Relaxed structures from a DFT study of these cases:
- an O vacancy with 2 N in place of 2 O beside it near the interface of amorphous HfO2 on amorphous In2O3
- an O vacancy near the interface of amorphous HfO2 on amorphous In2O3

They can include metastable forms and reference structures, such as a clean host or a free molecule. Learned potentials proposed many of the starting structures, and made any amorphous part.

A periodic cell (Hf40In52N2O155, charge +2), relaxed in r2SCAN:
249
Lattice="11 0 0 0 11 0 0 0 26.2338" pbc="T T T"
O 10.896 9.501 0.016
Hf 5.464 5.58 0.243
Hf 7.702 8.191 0.202
O 5.866 9.529 0.236
O 9.511 7.173 0.252
O 10.947 4.572 0.447
O 3.773 6.562 0.468
In 9.814 0.247 0.583
O 1.065 0.842 0.573
O 7.728 0.897 0.718
In 1.715 5.727 0.784
O 2.694 3.716 0.967
O 2.808 9.725 1.152
In 5.726 0.396 1.375
In 0.757 2.892 1.39
In 4.338 8.345 1.461
O 3.775 1.321 1.565
O 6.421 7.274 1.617
O 8.663 9.357 1.661
O 9.906 1.969 1.864
In 10.694 8.384 1.942
In 7.951 2.885 2.017
O 5.495 4.698 2.019
O 1.492 7.354 2.176
In 2.146 0.182 2.495
O 6.101 2.084 2.61
In 4.185 3.11 2.677
O 1.032 4.824 2.885
O 8.229 4.753 2.984
O 0.19 10.231 3.106
O 5.62 10.186 3.182
O 1.373 1.984 3.278
In 7.469 9.176 3.328
In 6.459 5.947 3.412
O 4.239 7.505 3.422
In 10.13 5.341 3.596
O 9.976 7.459 3.738
In 10.286 1.395 3.895
In 2.349 6.472 3.858
O 8.253 1.991 4.056
O 3.492 4.508 4.178
In 6.343 0.951 4.529
O 7.124 7.57 4.495
O 2.68 10.545 4.508
O 4.343 1.977 4.619
O 10.425 3.422 4.7
In 1.567 3.611 4.666
In 4.232 9.03 4.887
O 7.903 10.428 4.92
In 0.795 9.592 5.074
O 6.408 4.983 5.371
O 2.234 8.052 5.359
In 8.302 3.566 5.491
O 1.276 5.577 5.59
In 8.924 7.505 5.644
O 10.716 0.468 5.703
O 9.23 5.475 5.678
In 4.801 3.681 5.796
In 3.211 0.851 6.128
O 5.112 10.655 6.144
O 6.697 2.366 6.189
O 1.834 2.542 6.451
O 10.352 8.859 6.48
O 4.623 7.863 6.649
In 9.004 10.537 6.652
In 10.759 4.92 7.028
In 2.632 6.701 7.045
In 6.016 6.273 7.12
O 4.178 5.143 7.237
O 7.559 7.83 7.211
O 4.23 2.285 7.447
O 9.654 3.064 7.407
In 0.343 1.542 7.55
O 1.895 10.836 7.597
In 6.019 1.294 7.817
In 5.756 9.266 7.866
O 7.427 10.711 8.057
O 1.573 4.995 8.153
O 10.11 6.443 8.324
O 10.154 0.036 8.405
In 2.951 3.542 8.498
O 7.287 5.097 8.568
In 0.364 9.191 8.599
O 1.746 7.657 8.676
O 4.736 10.871 8.976
In 8.273 7.084 9.083
O 5.866 7.576 9.124
In 8.724 3.407 9.332
O 1.539 2.081 9.38
O 6.661 2.308 9.547
In 2.684 0.238 9.584
O 9.552 8.79 9.715
In 0.692 6.006 9.753
O 10.47 4.279 9.974
In 8.676 10.759 9.992
In 6.034 4.392 10.122
O 4.038 4.083 10.158
O 1.342 9.924 10.497
O 9.374 1.734 10.639
In 5.662 0.741 10.786
O 6.786 9.963 10.822
In 0.43 2.832 11.112
O 7.875 7.187 11.178
In 5.731 7.892 11.151
O 3.686 0.945 11.305
O 7.827 4.162 11.258
O 1.63 4.717 11.514
O 0.412 7.116 11.492
O 5.686 5.755 11.727
In 9.61 8.213 11.814
O 3.624 7.37 11.861
In 3.621 5.194 11.963
In 1.918 8.567 11.965
O 9.1 10.279 12.101
In 8.339 2.522 12.424
O 6.715 1.197 12.501
O 1.079 1.578 12.813
In 7.62 5.691 12.758
O 10.251 3.581 12.856
In 0.169 5.429 12.954
In 3.292 1.765 13.146
O 5.778 8.743 13.071
O 4.37 3.544 13.189
In 7.191 10.271 13.169
In 10.645 10.993 13.267
O 9.398 6.707 13.39
O 0.079 8.954 13.39
O 2.929 9.156 13.706
O 9.337 1.561 14.069
O 7.268 3.663 14.152
O 1.463 4.039 14.332
O 3.846 5.916 14.287
Hf 4.384 7.901 14.266
O 6.481 6.181 14.465
Hf 0.196 2.576 14.684
O 8.346 9.154 14.676
N 3.83 0.721 14.839
Hf 5.29 4.368 14.805
O 0.606 6.401 14.762
Hf 10.282 7.914 15.036
O 0.485 0.398 15.173
O 6.996 0.592 15.184
In 2.317 10.372 15.285
Hf 8.073 2.386 15.603
Hf 2.249 5.498 15.579
O 9.784 3.709 15.695
O 5.498 8.328 15.855
O 1.317 8.503 15.913
O 3.545 3.841 15.974
N 2.602 7.686 16.128
O 9.027 6.615 16.188
Hf 5.133 1.003 16.286
O 5.977 2.835 16.256
Hf 6.889 7.003 16.315
Hf 8.085 10.245 16.369
O 0.942 2.278 16.648
O 10.02 9.366 16.594
O 9.199 0.916 16.673
O 5.592 5.472 16.695
Hf 9.401 4.892 17.273
O 1.629 4.952 17.393
O 2.099 10.445 17.449
O 6.264 10.727 17.434
Hf 0.13 0.517 17.499
O 8.053 3.407 17.473
Hf 2.564 3.084 17.639
O 7.685 8.518 17.568
O 3.852 1.324 17.808
Hf 6.246 4.177 18.031
Hf 1.864 8.41 17.974
O 0.207 7.1 18.053
O 7.578 5.802 18.235
Hf 9.712 8.51 18.49
O 4.377 3.686 18.573
O 10.501 4.365 18.826
O 0.236 9.72 18.884
O 1.48 1.536 18.978
O 8.561 10.274 18.978
O 10.094 1.436 19.094
Hf 6.554 9.704 19.107
O 2.865 6.627 19.206
Hf 2.994 0.189 19.371
Hf 1.06 5.712 19.398
O 5.771 7.895 19.398
O 3.086 9.124 19.494
O 2.093 3.844 19.652
O 9.023 7.313 19.932
O 5.001 10.793 19.87
Hf 0.203 2.851 20.116
O 6.156 4.542 20.118
Hf 7.146 6.469 20.245
Hf 8.722 0.787 20.407
O 7.067 1.916 20.516
Hf 4.088 3.609 20.535
Hf 3.988 7.577 20.516
O 0.576 7.431 20.639
O 3.615 1.673 20.83
O 7.129 10.324 21.062
O 0.248 4.912 21.198
O 9.483 2.59 21.293
O 8.421 5.232 21.317
O 1.81 10.717 21.277
Hf 5.589 0.775 21.584
O 5.497 6.693 21.552
Hf 7.435 3.57 21.821
Hf 9.916 6.613 21.839
O 3.245 4.836 21.86
Hf 1.089 8.956 21.875
O 1.019 2.451 21.989
O 7.827 7.695 22.017
O 9.392 0.13 22.172
O 5.355 2.877 22.158
O 2.894 7.965 22.167
O 10.112 8.603 22.596
O 4.218 10.889 22.723
Hf 2.419 1.051 22.835
Hf 8.074 9.613 22.873
Hf 1.31 4.46 23.001
O 6.483 4.808 23.198
O 0.662 6.502 23.207
Hf 10.202 1.813 23.254
Hf 6.572 6.826 23.417
O 6.781 0.344 23.463
O 8.194 2.754 23.465
Hf 4.446 4.426 23.574
O 2.978 2.856 23.722
O 6.193 8.85 23.669
O 0.77 0.625 23.862
O 9.194 6.337 23.873
O 1.25 9.011 23.918
O 10.742 3.685 23.987
O 4.662 6.427 24.107
Hf 2.692 7.274 24.203
O 2.554 5.209 24.423
Hf 5.041 10.308 24.547
Hf 10.493 7.89 24.711
O 8.61 9.04 24.775
O 3.135 0.479 24.852
O 9.322 1.058 24.94
O 3.564 8.946 25.005
Hf 7.427 1.807 25.094
In 9.401 4.82 25.346
O 6.949 6.549 25.447
O 5.487 1.157 25.546
O 4.981 3.903 25.467
Hf 1.808 10.161 25.625
O 1.232 7.262 25.661
In 3.552 2.296 25.846
O 7.893 3.579 26.146

A periodic cell (Hf40In52N2O155, charge +4), relaxed in r2SCAN:
249
Lattice="11 0 0 0 11 0 0 0 26.2338" pbc="T T T"
O 10.991 9.525 0.032
Hf 5.42 5.677 0.132
O 9.493 7.233 0.177
O 3.663 6.664 0.301
O 5.863 9.685 0.298
In 9.782 0.224 0.604
O 1.054 0.91 0.56
O 10.791 4.643 0.587
O 7.704 0.956 0.756
O 2.586 3.784 0.882
In 1.632 5.751 0.874
O 2.816 9.855 1.15
In 0.689 2.904 1.336
In 5.679 0.505 1.407
O 6.262 7.356 1.415
In 4.261 8.401 1.411
O 8.62 9.38 1.511
O 3.745 1.438 1.55
O 9.883 1.964 1.883
O 5.352 4.806 1.933
In 10.677 8.415 1.887
In 7.945 2.899 2.014
O 1.532 7.458 2.156
In 2.113 0.259 2.508
O 6.07 2.188 2.633
In 4.159 3.191 2.684
O 1.026 4.922 2.91
O 8.118 4.764 3.063
O 0.149 10.28 3.07
In 7.474 9.317 3.22
O 5.591 10.279 3.209
O 1.332 2.065 3.255
In 6.25 6.096 3.328
O 4.257 7.519 3.383
In 10.081 5.388 3.529
O 9.992 7.495 3.673
In 10.263 1.471 3.934
In 2.324 6.534 3.855
O 8.228 2.03 4.049
O 3.465 4.575 4.17
O 7.126 7.665 4.32
O 2.654 10.602 4.508
In 6.313 1.01 4.55
O 4.299 2.036 4.62
O 10.394 3.514 4.736
In 1.554 3.657 4.659
In 4.225 9.096 4.835
O 7.913 10.475 4.884
In 0.759 9.617 5.021
In 8.108 3.776 5.242
O 6.283 5.122 5.299
O 2.225 8.108 5.32
In 8.869 7.592 5.532
O 1.285 5.626 5.594
O 9.165 5.561 5.628
O 10.735 0.514 5.709
In 4.745 3.742 5.8
In 3.198 0.893 6.144
O 5.104 10.731 6.128
O 6.662 2.503 6.159
O 1.833 2.573 6.441
O 10.327 8.884 6.431
O 4.599 7.938 6.594
In 9.016 10.58 6.627
In 10.72 4.919 6.906
In 2.604 6.742 7.011
In 5.967 6.349 7.101
O 7.527 7.888 7.125
O 4.143 5.205 7.255
O 4.227 2.338 7.455
In 0.354 1.592 7.583
O 9.797 3.114 7.594
O 1.904 10.876 7.672
In 6.048 1.401 7.815
In 5.738 9.367 7.796
O 7.434 10.79 8.012
O 1.505 4.975 8.149
O 10.049 6.335 8.306
O 10.168 0.064 8.403
In 2.929 3.58 8.502
O 7.27 5.154 8.553
O 1.707 7.679 8.632
In 0.423 9.286 8.594
In 8.27 7.141 8.976
O 5.836 7.669 9.039
O 4.754 10.949 8.989
O 1.542 2.112 9.428
In 8.809 3.56 9.401
O 6.692 2.349 9.564
O 9.575 8.813 9.636
In 2.709 0.268 9.657
In 0.651 6.054 9.679
In 8.694 10.819 9.955
In 6.028 4.402 10.067
O 4.043 4.082 10.153
O 10.401 4.486 10.394
O 9.421 1.794 10.649
O 1.4 9.906 10.594
In 5.677 0.818 10.801
O 6.828 10.04 10.793
In 5.772 7.991 11.039
In 0.449 2.797 11.146
O 7.87 7.224 11.08
O 7.766 4.157 11.305
O 3.707 0.978 11.372
O 0.444 7.129 11.459
O 1.693 4.66 11.579
O 5.659 5.846 11.634
In 9.629 8.209 11.694
In 3.647 5.2 11.937
O 3.663 7.431 11.937
In 1.925 8.546 12.103
O 9.158 10.245 12.069
O 6.767 1.218 12.518
In 8.383 2.531 12.452
In 0.06 5.384 12.746
In 7.543 5.747 12.666
O 1.064 1.458 12.816
O 10.281 3.494 12.972
O 5.859 8.773 12.984
In 7.261 10.303 13.14
In 3.238 1.863 13.182
O 4.459 3.556 13.166
O 9.332 6.694 13.282
In 10.692 10.893 13.275
O 0.107 8.862 13.444
O 9.353 1.444 14.089
Hf 4.583 7.758 14.103
O 2.88 8.835 14.095
O 7.305 3.629 14.232
O 1.622 3.693 14.25
O 3.807 5.849 14.338
O 6.39 6.184 14.395
O 0.56 6.212 14.641
Hf 0.193 2.431 14.698
O 8.29 9.068 14.663
N 3.924 0.699 14.768
Hf 5.337 4.278 14.825
Hf 10.14 7.742 14.931
O 0.547 0.233 15.222
O 7.03 0.535 15.209
Hf 2.206 5.199 15.413
In 2.462 10.402 15.377
Hf 8.109 2.325 15.629
O 9.851 3.609 15.737
O 5.363 8.177 15.864
O 3.596 3.693 15.98
O 8.936 6.47 16.078
O 1.214 8.049 16.236
Hf 5.159 0.947 16.294
O 6.036 2.755 16.303
Hf 6.853 6.92 16.319
Hf 8.078 10.169 16.378
N 2.196 7.328 16.458
O 9.979 9.162 16.536
O 9.251 0.803 16.68
O 0.988 2.159 16.661
O 5.644 5.359 16.696
Hf 9.456 4.837 17.276
O 1.623 4.876 17.306
O 6.221 10.592 17.404
Hf 0.147 0.434 17.515
O 8.119 3.338 17.504
O 2.16 10.176 17.507
O 7.623 8.409 17.566
Hf 2.605 2.966 17.651
O 3.798 1.195 17.773
Hf 6.322 4.101 18.063
O 0.043 6.921 18.118
O 7.631 5.75 18.244
Hf 1.738 8.345 18.432
Hf 9.618 8.424 18.451
O 4.453 3.53 18.569
O 10.541 4.221 18.811
O 0.153 9.646 18.891
O 8.501 10.21 18.921
O 1.492 1.413 18.986
O 10.105 1.332 19.093
Hf 6.493 9.615 19.126
O 2.843 6.561 19.167
Hf 1.074 5.589 19.373
Hf 3.007 0.103 19.476
O 5.694 7.807 19.482
O 2.126 3.746 19.633
O 2.998 9.018 19.849
O 4.998 10.763 19.853
O 9.03 7.3 19.964
Hf 0.2 2.751 20.111
O 6.167 4.55 20.116
Hf 7.168 6.466 20.253
Hf 8.696 0.739 20.387
O 7.053 1.891 20.468
Hf 4.127 3.566 20.505
O 0.755 7.459 20.523
Hf 3.971 7.224 20.728
O 3.604 1.615 20.848
O 7.134 10.303 21.042
O 9.455 2.586 21.238
O 0.268 4.908 21.168
O 1.773 10.733 21.335
O 8.404 5.271 21.396
Hf 5.603 0.736 21.588
O 3.522 5.139 21.58
O 5.656 6.686 21.692
Hf 7.46 3.539 21.798
Hf 9.935 6.654 21.843
Hf 1.248 8.893 21.911
O 0.964 2.442 22.001
O 7.864 7.805 22.024
O 5.377 2.865 22.117
O 9.389 0.166 22.179
O 3.004 7.871 22.347
O 10.23 8.638 22.528
O 4.233 10.847 22.736
Hf 2.437 1.083 22.83
Hf 8.156 9.646 22.91
Hf 1.231 4.473 23.008
O 0.573 6.506 23.159
Hf 10.198 1.84 23.286
O 6.56 4.728 23.253
O 6.761 0.248 23.427
O 8.18 2.649 23.41
O 2.978 2.976 23.494
Hf 4.492 4.487 23.498
Hf 6.813 6.731 23.455
O 9.101 6.443 23.82
O 0.799 0.662 23.915
O 10.716 3.749 24.016
O 1.341 9.01 23.976
O 2.646 5.279 24.209
O 4.857 6.42 24.25
O 6.477 8.723 24.154
Hf 2.825 7.315 24.419
Hf 5.123 10.379 24.585
Hf 10.554 7.959 24.692
O 3.186 0.618 24.822
O 8.848 9.232 24.776
O 9.343 1.138 25.001
O 3.634 9.063 25.082
Hf 7.451 1.912 25.151
O 4.949 3.934 25.401
O 5.523 1.227 25.521
In 9.258 5.107 25.528
O 7.157 6.391 25.511
O 1.191 7.145 25.633
Hf 1.819 10.313 25.608
In 3.563 2.395 25.839
O 7.874 3.629 26.168
Hf 7.572 8.327 26.211

A periodic cell (Hf40In52N2O155, charge +4, net moment 2 μB), relaxed in HSE06:
249
Lattice="11 0 0 0 11 0 0 0 26.2338" pbc="T T T"
O 10.973 9.505 0.032
Hf 5.384 5.673 0.109
O 9.461 7.222 0.188
O 3.626 6.651 0.283
O 5.833 9.683 0.317
In 9.758 0.2 0.627
O 1.006 0.89 0.57
O 10.716 4.624 0.632
O 7.682 0.944 0.781
O 2.505 3.762 0.824
In 1.585 5.715 0.854
O 2.801 9.882 1.147
In 0.642 2.873 1.313
In 5.648 0.507 1.416
O 6.196 7.34 1.376
In 4.202 8.393 1.367
O 8.593 9.373 1.519
O 3.727 1.469 1.571
O 9.852 1.932 1.928
O 5.328 4.806 1.926
In 10.668 8.393 1.875
In 7.929 2.887 2.018
O 1.52 7.432 2.113
In 2.07 0.257 2.504
O 6.07 2.176 2.654
In 4.183 3.192 2.695
O 1.018 4.921 2.901
O 8.099 4.762 3.059
O 0.156 10.226 3.058
O 1.284 2.061 3.246
In 7.446 9.396 3.216
O 5.572 10.327 3.238
In 6.185 6.148 3.293
O 4.234 7.561 3.366
In 10.068 5.361 3.482
O 9.996 7.439 3.631
In 2.303 6.549 3.813
In 10.236 1.547 3.99
O 8.211 2.104 4.1
O 3.458 4.591 4.139
O 7.136 7.694 4.236
O 2.62 10.639 4.525
In 6.293 1.051 4.588
O 4.291 2.083 4.638
In 1.577 3.662 4.614
O 10.423 3.566 4.778
In 4.189 9.137 4.822
O 7.88 10.535 4.88
In 0.731 9.631 5.004
In 8.002 3.87 5.198
O 6.229 5.188 5.273
O 2.21 8.125 5.269
In 8.842 7.587 5.452
O 1.298 5.638 5.564
O 9.144 5.57 5.638
O 10.699 0.526 5.719
In 4.716 3.786 5.809
In 3.182 0.939 6.146
O 5.057 10.77 6.132
O 6.617 2.567 6.189
O 10.264 8.888 6.348
O 1.799 2.585 6.405
O 4.586 8.003 6.598
In 8.988 10.574 6.621
In 10.74 4.857 6.804
In 2.591 6.766 6.934
In 5.936 6.405 7.112
O 7.535 7.898 7.076
O 4.11 5.272 7.2
O 4.187 2.393 7.473
In 0.352 1.612 7.597
O 9.879 3.148 7.698
O 1.898 10.937 7.704
In 5.695 9.456 7.793
In 6.031 1.493 7.881
O 7.411 10.854 7.996
O 1.471 5.012 8.125
O 10.146 0.074 8.4
In 2.912 3.647 8.525
O 9.823 5.961 8.463
O 1.573 7.704 8.463
O 7.18 5.231 8.559
In 0.49 9.419 8.623
In 8.225 7.238 8.951
O 5.887 7.783 9.034
O 4.745 10.994 9.028
O 1.558 2.145 9.433
In 9.041 3.984 9.416
In 0.598 6.182 9.563
O 9.679 8.748 9.597
In 2.751 0.355 9.687
O 6.509 2.35 9.686
In 8.704 10.89 9.955
O 4.045 4.347 10.063
In 6.069 4.387 10.1
O 1.527 9.885 10.535
O 9.45 1.887 10.626
O 10.673 4.576 10.597
O 6.859 10.101 10.787
In 5.633 0.84 10.899
In 5.815 7.97 11.041
O 7.937 7.279 11.071
In 0.443 2.695 11.187
O 7.898 4.239 11.261
O 0.627 7.07 11.443
O 3.668 1.068 11.456
O 5.751 5.847 11.655
In 9.76 8.177 11.668
In 3.713 5.228 11.946
O 3.718 7.404 11.916
O 1.921 4.206 11.96
O 9.256 10.22 11.969
In 2.019 8.579 12.086
In 8.414 2.567 12.432
O 6.855 1.201 12.526
In 0.186 5.3 12.705
In 7.633 5.814 12.665
O 0.987 1.398 12.86
O 10.289 3.476 13.04
O 5.935 8.745 12.964
In 7.354 10.27 13.045
In 3.029 2.182 13.135
O 4.566 3.567 13.148
O 9.457 6.695 13.245
O 0.202 8.855 13.391
In 10.614 10.848 13.366
O 3.072 8.988 13.954
O 9.311 1.415 14.103
Hf 4.662 7.748 14.112
O 7.314 3.597 14.25
O 3.864 5.847 14.343
O 1.657 3.604 14.443
O 6.464 6.175 14.399
O 0.633 6.157 14.607
O 8.45 9.177 14.552
N 3.706 0.823 14.794
Hf 0.161 2.401 14.75
Hf 5.372 4.277 14.823
Hf 10.291 7.715 14.946
O 6.967 0.493 15.204
O 0.493 0.199 15.27
In 2.341 10.271 15.368
Hf 2.256 5.246 15.494
Hf 8.086 2.284 15.633
O 9.82 3.561 15.774
O 5.515 8.225 15.816
O 3.649 3.691 15.995
O 1.265 8.219 16.04
O 8.991 6.463 16.066
Hf 5.182 0.914 16.33
O 6.034 2.704 16.33
Hf 6.919 6.886 16.334
N 2.299 7.403 16.341
Hf 8.088 10.125 16.325
O 9.954 9.124 16.543
O 9.211 0.759 16.699
O 0.971 2.107 16.705
O 5.667 5.355 16.689
O 1.648 4.796 17.339
Hf 9.436 4.804 17.29
O 6.266 10.628 17.444
O 8.093 3.317 17.515
O 2.215 10.205 17.505
Hf 0.134 0.41 17.551
O 7.643 8.413 17.562
O 3.82 1.172 17.737
Hf 2.592 2.95 17.653
Hf 6.306 4.084 18.064
O 0.109 6.927 18.092
O 7.634 5.734 18.222
Hf 1.792 8.295 18.246
Hf 9.656 8.41 18.462
O 4.449 3.489 18.582
O 10.53 4.222 18.82
O 0.208 9.614 18.84
O 1.496 1.384 19.009
O 8.537 10.149 19.009
O 10.098 1.314 19.117
O 2.83 6.544 19.141
Hf 6.515 9.597 19.142
Hf 1.072 5.576 19.38
Hf 2.981 0.037 19.482
O 5.705 7.788 19.468
O 2.119 3.715 19.652
O 2.965 8.961 19.802
O 9.026 7.248 19.943
O 4.983 10.714 19.859
Hf 0.195 2.737 20.126
O 6.173 4.533 20.106
Hf 7.164 6.443 20.256
Hf 8.691 0.719 20.415
O 7.044 1.861 20.494
Hf 4.108 3.531 20.508
O 0.676 7.374 20.591
Hf 3.959 7.215 20.701
O 3.606 1.571 20.85
O 7.111 10.288 21.066
O 0.268 4.843 21.174
O 9.445 2.556 21.26
O 1.787 10.684 21.337
O 8.388 5.247 21.407
Hf 5.582 0.711 21.585
O 3.543 5.132 21.553
O 5.651 6.692 21.684
Hf 7.446 3.516 21.811
Hf 9.926 6.628 21.839
Hf 1.229 8.843 21.897
O 0.935 2.385 22.011
O 7.863 7.782 22.024
O 5.365 2.848 22.111
O 9.373 0.135 22.202
O 2.982 7.838 22.33
O 10.215 8.607 22.547
Hf 2.43 1.059 22.822
O 4.224 10.837 22.758
Hf 8.137 9.622 22.923
Hf 1.205 4.436 23.014
O 6.537 4.712 23.248
O 0.533 6.455 23.176
Hf 10.185 1.81 23.304
O 8.168 2.625 23.427
O 2.959 2.969 23.445
O 6.744 0.222 23.454
Hf 4.47 4.476 23.479
Hf 6.8 6.711 23.451
O 9.078 6.415 23.839
O 0.8 0.622 23.925
O 10.722 3.692 24.043
O 1.324 8.967 23.972
O 2.638 5.269 24.174
O 6.464 8.698 24.173
O 4.844 6.402 24.251
Hf 2.8 7.296 24.415
Hf 5.106 10.368 24.601
Hf 10.531 7.926 24.686
O 3.17 0.625 24.833
O 8.827 9.201 24.784
O 9.33 1.108 25.025
O 3.6 9.057 25.087
Hf 7.443 1.88 25.162
O 4.911 3.921 25.391
O 5.509 1.214 25.542
O 7.137 6.367 25.513
In 9.206 5.107 25.556
O 1.16 7.097 25.619
Hf 1.782 10.313 25.586
In 3.551 2.388 25.848
O 7.859 3.6 26.183
Hf 7.553 8.309 26.214

A periodic cell (Hf40In52N2O155, charge +3, net moment 1 μB), relaxed in HSE06:
249
Lattice="11 0 0 0 11 0 0 0 26.2338" pbc="T T T"
O 10.886 9.505 0.039
Hf 5.424 5.62 0.234
Hf 7.694 8.18 0.242
O 9.497 7.199 0.296
O 5.828 9.535 0.264
O 3.713 6.586 0.432
O 10.927 4.537 0.464
In 9.8 0.241 0.599
O 1.045 0.858 0.579
O 7.729 0.877 0.719
In 1.676 5.702 0.829
O 2.673 3.711 0.959
O 2.775 9.764 1.159
In 5.722 0.411 1.384
In 0.751 2.868 1.384
In 4.273 8.357 1.43
O 3.779 1.346 1.578
O 6.361 7.249 1.583
O 8.639 9.35 1.699
O 9.902 1.943 1.892
In 7.97 2.885 2.011
O 5.47 4.726 2.01
In 10.69 8.39 1.958
O 1.482 7.352 2.17
In 2.138 0.201 2.51
O 6.121 2.106 2.597
In 4.205 3.131 2.673
O 1.03 4.835 2.894
O 8.257 4.768 2.923
O 0.202 10.223 3.112
O 5.634 10.263 3.215
O 1.356 1.996 3.277
In 6.516 5.942 3.368
O 4.184 7.597 3.397
In 7.449 9.249 3.362
In 10.133 5.332 3.582
O 10.039 7.434 3.75
In 10.288 1.441 3.928
In 2.342 6.508 3.856
O 8.265 2.056 4.077
O 3.493 4.525 4.162
O 7.184 7.572 4.425
In 6.352 1.01 4.528
O 2.663 10.586 4.534
O 4.365 2.019 4.625
O 10.455 3.451 4.74
In 1.593 3.624 4.65
In 4.197 9.075 4.877
O 7.9 10.491 4.934
In 0.786 9.603 5.062
O 6.41 5.016 5.345
O 2.222 8.075 5.363
In 8.305 3.592 5.521
O 1.326 5.584 5.594
In 8.952 7.508 5.605
O 10.719 0.485 5.709
O 9.234 5.479 5.664
In 4.804 3.727 5.784
In 3.226 0.886 6.135
O 5.093 10.689 6.149
O 6.702 2.409 6.198
O 1.839 2.542 6.436
O 10.347 8.877 6.457
O 4.64 7.907 6.609
In 9.021 10.543 6.647
In 10.794 4.922 6.971
In 2.644 6.719 7.028
In 6.022 6.321 7.078
O 4.194 5.193 7.218
O 7.583 7.828 7.165
O 4.243 2.331 7.439
O 9.699 3.097 7.45
In 0.367 1.554 7.553
O 1.916 10.866 7.65
In 6.032 1.337 7.815
In 5.753 9.327 7.814
O 7.44 10.745 8.025
O 1.572 4.983 8.158
O 10.117 6.386 8.302
O 10.184 0.049 8.399
In 2.962 3.559 8.497
O 7.295 5.131 8.561
O 1.73 7.653 8.64
In 0.434 9.246 8.607
In 8.315 7.102 9.013
O 4.764 10.92 8.981
O 5.865 7.648 9.055
In 8.768 3.465 9.347
O 1.56 2.099 9.401
O 6.675 2.34 9.541
In 2.721 0.261 9.62
In 0.686 6.022 9.72
O 9.606 8.799 9.673
In 8.717 10.781 9.959
O 4.065 4.115 10.13
O 10.459 4.342 10.103
In 6.054 4.409 10.085
O 1.441 9.895 10.542
O 9.391 1.763 10.625
In 5.705 0.784 10.777
O 6.857 10.031 10.784
In 5.796 7.925 11.05
In 0.452 2.838 11.118
O 7.907 7.2 11.1
O 3.738 0.959 11.326
O 7.81 4.168 11.273
O 1.66 4.715 11.532
O 0.447 7.114 11.484
O 5.692 5.801 11.672
In 9.648 8.209 11.745
In 3.641 5.197 11.922
O 3.672 7.394 11.877
In 1.946 8.543 12.041
O 9.177 10.265 12.065
In 8.374 2.538 12.414
O 6.768 1.211 12.495
In 7.598 5.722 12.706
O 1.087 1.555 12.815
O 10.265 3.566 12.877
In 0.157 5.418 12.9
O 5.869 8.775 12.946
In 7.272 10.299 13.103
In 3.298 1.774 13.15
O 4.364 3.556 13.174
O 9.369 6.719 13.328
In 10.68 10.969 13.271
O 0.107 8.936 13.408
O 2.936 8.96 13.9
O 9.348 1.536 14.062
Hf 4.572 7.812 14.088
O 7.266 3.688 14.175
O 1.459 3.977 14.309
O 3.812 5.905 14.315
O 6.407 6.231 14.391
O 8.31 9.166 14.641
Hf 0.184 2.538 14.684
O 0.574 6.369 14.715
N 3.837 0.695 14.814
Hf 5.28 4.35 14.801
Hf 10.205 7.863 14.981
O 0.517 0.328 15.183
O 7 0.61 15.196
In 2.361 10.353 15.326
Hf 2.214 5.396 15.524
Hf 8.069 2.39 15.594
O 9.792 3.683 15.708
O 5.403 8.259 15.814
O 3.543 3.801 15.963
O 8.958 6.565 16.128
O 1.264 8.365 16.076
Hf 5.129 0.995 16.275
O 5.978 2.824 16.258
Hf 6.856 6.985 16.302
N 2.293 7.537 16.357
Hf 8.069 10.246 16.357
O 0.952 2.248 16.636
O 9.952 9.272 16.552
O 9.217 0.892 16.659
O 5.616 5.436 16.663
Hf 9.397 4.878 17.275
O 1.628 4.932 17.375
O 6.22 10.678 17.396
Hf 0.13 0.524 17.501
O 8.052 3.396 17.469
O 7.622 8.494 17.543
O 2.102 10.381 17.475
Hf 2.566 3.065 17.65
O 3.834 1.302 17.795
Hf 6.253 4.164 18.034
O 0.096 7.043 18.099
O 7.571 5.796 18.237
Hf 1.73 8.453 18.218
Hf 9.613 8.474 18.46
O 4.381 3.667 18.569
O 10.5 4.316 18.813
O 0.148 9.705 18.85
O 8.508 10.27 18.929
O 1.481 1.516 18.969
O 10.099 1.402 19.101
Hf 6.515 9.697 19.103
O 2.817 6.65 19.249
Hf 3.014 0.205 19.41
Hf 1.043 5.677 19.389
O 5.744 7.894 19.44
O 2.092 3.823 19.642
O 3.069 9.14 19.597
O 5.012 10.821 19.867
O 8.974 7.346 19.96
Hf 0.197 2.827 20.121
O 6.153 4.53 20.115
Hf 7.13 6.462 20.277
Hf 8.718 0.758 20.409
O 7.078 1.9 20.534
Hf 4.101 3.599 20.536
O 0.594 7.477 20.609
Hf 3.97 7.548 20.578
O 3.606 1.666 20.844
O 7.131 10.304 21.055
O 0.244 4.912 21.177
O 9.488 2.556 21.291
O 8.426 5.226 21.316
O 1.784 10.702 21.308
Hf 5.608 0.766 21.61
O 5.49 6.676 21.578
Hf 7.441 3.562 21.833
O 3.262 4.836 21.837
Hf 9.911 6.618 21.86
Hf 1.096 8.933 21.939
O 1.019 2.444 21.988
O 5.363 2.868 22.149
O 7.826 7.666 22.061
O 9.382 0.109 22.175
O 2.902 7.956 22.228
O 10.108 8.588 22.623
O 4.216 10.893 22.731
Hf 2.426 1.055 22.84
Hf 8.061 9.6 22.893
Hf 1.315 4.46 22.98
O 6.482 4.805 23.191
O 0.679 6.508 23.16
Hf 10.204 1.791 23.257
O 6.775 0.333 23.458
O 8.203 2.736 23.466
Hf 6.557 6.822 23.454
Hf 4.443 4.421 23.578
O 2.989 2.857 23.706
O 6.173 8.85 23.671
O 0.781 0.613 23.872
O 9.235 6.305 23.902
O 10.757 3.668 23.972
O 1.23 8.985 23.98
O 4.667 6.413 24.157
Hf 2.678 7.262 24.272
O 2.562 5.197 24.383
Hf 5.026 10.303 24.567
Hf 10.471 7.88 24.75
O 8.579 9.012 24.789
O 3.14 0.504 24.86
O 9.329 1.036 24.942
O 3.536 8.966 25.035
Hf 7.438 1.789 25.103
In 9.423 4.762 25.329
O 4.98 3.909 25.469
O 6.955 6.538 25.456
O 5.495 1.151 25.552
Hf 1.782 10.213 25.63
O 1.174 7.168 25.662
In 3.571 2.31 25.856
O 7.93 3.539 26.14
